Relaxed structures from a DFT study of these cases:
- Ti (P63/mmc)
- pseudomorphic Ti on Fe(100)

They can include metastable forms and reference structures, such as a clean host or a free molecule. Learned potentials proposed many of the starting structures, and made any amorphous part.

Whole layers (Fe10Ti, net moment 25.2 μB), relaxed in r2SCAN+rVV10 with the first 2 atoms held:
11
Lattice="2.8548 0 0 0 2.8548 0 0 0 34.8" pbc="T T F"
Fe 0 0 2
Fe 1.427 1.427 3.427
Fe 0 0 4.867
Fe 1.427 1.427 6.296
Fe 0 0 7.72
Fe 1.427 1.427 9.147
Fe 0 0 10.573
Fe 1.427 1.427 11.99
Fe 0 0 13.441
Fe 1.427 1.427 14.87
Ti 0 0 16.331

Whole layers (Fe10Ti, net moment 21.2 μB), relaxed in PBEsol with the first 2 atoms held:
11
Lattice="2.7866 0 0 0 2.7866 0 0 0 33.9686" pbc="T T F"
Fe 0 0 1.952
Fe 1.393 1.393 3.346
Fe 0 0 4.765
Fe 1.393 1.393 6.152
Fe 0 0 7.547
Fe 1.393 1.393 8.939
Fe 0 0 10.338
Fe 1.393 1.393 11.713
Fe 0 0 13.126
Fe 1.393 1.393 14.55
Ti 0 0 15.989

Whole layers (Fe10Ti, net moment 21.7 μB), relaxed in rev-vdW-DF2 with the first 2 atoms held:
11
Lattice="2.8129 0 0 0 2.8129 0 0 0 34.2891" pbc="T T F"
Fe 0 0 1.971
Fe 1.406 1.406 3.377
Fe 0 0 4.816
Fe 1.406 1.406 6.223
Fe 0 0 7.63
Fe 1.406 1.406 9.035
Fe 0 0 10.447
Fe 1.406 1.406 11.838
Fe 0 0 13.265
Fe 1.406 1.406 14.711
Ti 0 0 16.14

Whole layers (Fe10Ti, net moment 22.6 μB), relaxed in RPBE with the first 2 atoms held:
11
Lattice="2.8608 0 0 0 2.8608 0 0 0 34.8731" pbc="T T F"
Fe 0 0 2.004
Fe 1.43 1.43 3.435
Fe 0 0 4.911
Fe 1.43 1.43 6.359
Fe 0 0 7.798
Fe 1.43 1.43 9.233
Fe 0 0 10.673
Fe 1.43 1.43 12.094
Fe 0 0 13.555
Fe 1.43 1.43 15.031
Ti 0 0 16.461

Whole layers (Fe10Ti2, net moment 27.1 μB), relaxed in r2SCAN+rVV10 with the first 2 atoms held:
12
Lattice="2.8548 0 0 0 2.8548 0 0 0 34.8" pbc="T T F"
Fe 0 0 2
Fe 1.427 1.427 3.427
Fe 0 0 4.867
Fe 1.427 1.427 6.298
Fe 0 0 7.725
Fe 1.427 1.427 9.153
Fe 0 0 10.576
Fe 1.427 1.427 12.003
Fe 0 0 13.446
Fe 1.427 1.427 14.836
Ti 0 0 16.531
Ti 1.427 1.427 18.473

Whole layers (Fe10Ti2, net moment 21.8 μB), relaxed in PBEsol with the first 2 atoms held:
12
Lattice="2.7866 0 0 0 2.7866 0 0 0 33.9686" pbc="T T F"
Fe 0 0 1.952
Fe 1.393 1.393 3.346
Fe 0 0 4.764
Fe 1.393 1.393 6.155
Fe 0 0 7.546
Fe 1.393 1.393 8.94
Fe 0 0 10.339
Fe 1.393 1.393 11.715
Fe 0 0 13.123
Fe 1.393 1.393 14.495
Ti 0 0 16.073
Ti 1.393 1.393 17.981

Whole layers (Fe10Ti2, net moment 22.4 μB), relaxed in rev-vdW-DF2 with the first 2 atoms held:
12
Lattice="2.8129 0 0 0 2.8129 0 0 0 34.2891" pbc="T T F"
Fe 0 0 1.971
Fe 1.406 1.406 3.377
Fe 0 0 4.815
Fe 1.407 1.407 6.224
Fe 0 0 7.627
Fe 1.407 1.407 9.035
Fe 0 0 10.445
Fe 1.407 1.407 11.833
Fe 0.001 0.001 13.259
Fe 1.407 1.407 14.647
Ti 0.001 0.001 16.221
Ti 1.407 1.407 18.137

Whole layers (Fe10Ti2, net moment 23.9 μB), relaxed in RPBE with the first 2 atoms held:
12
Lattice="2.8608 0 0 0 2.8608 0 0 0 34.8731" pbc="T T F"
Fe 0 0 2.004
Fe 1.43 1.43 3.435
Fe 0 0 4.909
Fe 1.43 1.43 6.357
Fe 0 0 7.792
Fe 1.43 1.43 9.23
Fe 0 0 10.658
Fe 1.43 1.43 12.081
Fe 0 0 13.539
Fe 1.43 1.43 14.954
Ti 0 0 16.586
Ti 1.43 1.43 18.543

Whole layers (Fe10Ti3, net moment 26.6 μB), relaxed in r2SCAN+rVV10 with the first 2 atoms held:
13
Lattice="2.8548 0 0 0 2.8548 0 0 0 34.8" pbc="T T F"
Fe 0 0 2
Fe 1.427 1.427 3.427
Fe 0 0 4.87
Fe 1.427 1.427 6.301
Fe 0 0 7.73
Fe 1.427 1.427 9.158
Fe 0 0 10.584
Fe 1.427 1.427 12.01
Fe 0 0 13.453
Fe 1.427 1.427 14.861
Ti 0 0 16.491
Ti 1.427 1.427 18.708
Ti 0 0 20.633

Whole layers (Fe10Ti3, net moment 20.8 μB), relaxed in PBEsol with the first 2 atoms held:
13
Lattice="2.7866 0 0 0 2.7866 0 0 0 33.9686" pbc="T T F"
Fe 0 0 1.952
Fe 1.393 1.393 3.346
Fe 0 0 4.764
Fe 1.393 1.393 6.154
Fe 0 0 7.545
Fe 1.393 1.393 8.939
Fe 0 0 10.338
Fe 1.393 1.393 11.711
Fe 0 0 13.123
Fe 1.393 1.393 14.481
Ti 0 0 16.085
Ti 1.393 1.393 18.197
Ti 0 0 20.147

Whole layers (Fe10Ti3, net moment 21.4 μB), relaxed in rev-vdW-DF2 with the first 2 atoms held:
13
Lattice="2.8129 0 0 0 2.8129 0 0 0 34.2891" pbc="T T F"
Fe 0 0 1.971
Fe 1.406 1.406 3.377
Fe 0 0 4.814
Fe 1.406 1.406 6.224
Fe 0 0 7.626
Fe 1.406 1.406 9.034
Fe 0 0 10.444
Fe 1.406 1.406 11.83
Fe 0 0 13.258
Fe 1.406 1.406 14.634
Ti 0 0 16.227
Ti 1.406 1.406 18.328
Ti 0 0 20.284

Whole layers (Fe10Ti3, net moment 23.1 μB), relaxed in RPBE with the first 2 atoms held:
13
Lattice="2.8608 0 0 0 2.8608 0 0 0 34.8731" pbc="T T F"
Fe 0 0 2.004
Fe 1.43 1.43 3.435
Fe 0 0 4.91
Fe 1.43 1.43 6.36
Fe 0 0 7.795
Fe 1.43 1.43 9.233
Fe 0 0 10.664
Fe 1.43 1.43 12.086
Fe 0 0 13.549
Fe 1.43 1.43 14.963
Ti 0 0 16.603
Ti 1.43 1.43 18.816
Ti 0 0 20.782

Whole layers (Fe10Ti3, net moment 26 μB), relaxed in r2SCAN+rVV10 with the first 2 atoms held:
13
Lattice="2.8548 0 0 0 2.8548 0 0 0 34.8" pbc="T T F"
Fe 0 0 2
Fe 1.427 1.427 3.427
Fe 0 0 4.868
Fe 1.427 1.427 6.299
Fe 0 0 7.728
Fe 1.427 1.427 9.154
Fe 0 0 10.581
Fe 1.427 1.427 12.006
Fe 0 0 13.452
Fe 1.427 1.427 14.841
Ti 0 0 16.537
Ti 1.427 1.427 18.951
Ti 0 0 20.884

Whole layers (Fe10Ti, net moment 25.6 μB), relaxed in r2SCAN+rVV10 with the first 2 atoms held:
11
Lattice="2.8548 0 0 0 2.8548 0 0 0 34.8" pbc="T T F"
Fe 0 0 2
Fe 1.427 1.427 3.427
Fe 2.853 2.853 4.868
Fe 1.425 1.425 6.298
Fe 2.852 2.852 7.727
Fe 1.425 1.425 9.149
Fe 2.852 2.852 10.575
Fe 1.424 1.424 12.015
Fe 2.847 2.847 13.423
Ti 1.404 1.404 15
Fe 2.762 2.762 16.675

Whole layers (Fe10Ti, net moment 21.1 μB), relaxed in PBEsol with the first 2 atoms held:
11
Lattice="2.7866 0 0 0 2.7866 0 0 0 33.9686" pbc="T T F"
Fe 0 0 1.952
Fe 1.393 1.393 3.346
Fe 0 0 4.758
Fe 1.393 1.393 6.153
Fe 2.786 2.786 7.537
Fe 1.393 1.393 8.941
Fe 2.786 2.786 10.316
Fe 1.393 1.393 11.726
Fe 2.786 2.786 13.108
Ti 1.394 1.394 14.662
Fe 0 0 16.246

Whole layers (Fe10Ti, net moment 21.8 μB), relaxed in rev-vdW-DF2 with the first 2 atoms held:
11
Lattice="2.8129 0 0 0 2.8129 0 0 0 34.2891" pbc="T T F"
Fe 0 0 1.971
Fe 1.406 1.406 3.377
Fe 0 0 4.812
Fe 1.406 1.406 6.224
Fe 2.813 2.813 7.621
Fe 1.406 1.406 9.036
Fe 2.812 2.812 10.425
Fe 1.406 1.406 11.852
Fe 2.812 2.812 13.25
Ti 1.407 1.407 14.801
Fe 0 0 16.413

Whole layers (Fe10Ti, net moment 23.2 μB), relaxed in RPBE with the first 2 atoms held:
11
Lattice="2.8608 0 0 0 2.8608 0 0 0 34.8731" pbc="T T F"
Fe 0 0 2.004
Fe 1.43 1.43 3.435
Fe 0 0 4.912
Fe 1.431 1.431 6.362
Fe 0 0 7.799
Fe 1.43 1.43 9.238
Fe 2.86 2.86 10.665
Fe 1.43 1.43 12.126
Fe 0 0 13.558
Ti 1.432 1.432 15.127
Fe 0.002 0.002 16.807
